Relaxed structures from a DFT study of gaseous Si(OH)3(OEt); name: ethoxytrihydroxysilane

They can include metastable forms and fragments. An ion may have rearranged or come apart. Learned potentials proposed many of the starting structures.

The cation of Si(OH)3(OEt) (2 C, 8 H, 4 O and 1 Si atoms, charge +1, doublet), relaxed in ωB97X-D3(BJ):
15
pbc="F F F"
Si -0.963 -0.818 -0.628
O -1.013 -1.813 -1.873
H -0.758 -2.742 -1.859
O -0.965 -1.409 0.864
H -1.759 -1.7 1.325
O -1.873 0.483 -0.818
H -2.271 0.722 -1.664
C 0.989 1.655 0.822
C 1.446 0.159 0.392
O 0.676 -0.144 -0.677
H 1.139 2.331 -0.028
H -0.06 1.626 1.143
H 1.666 1.89 1.657
H 2.499 0.249 0.081
H 1.248 -0.487 1.262
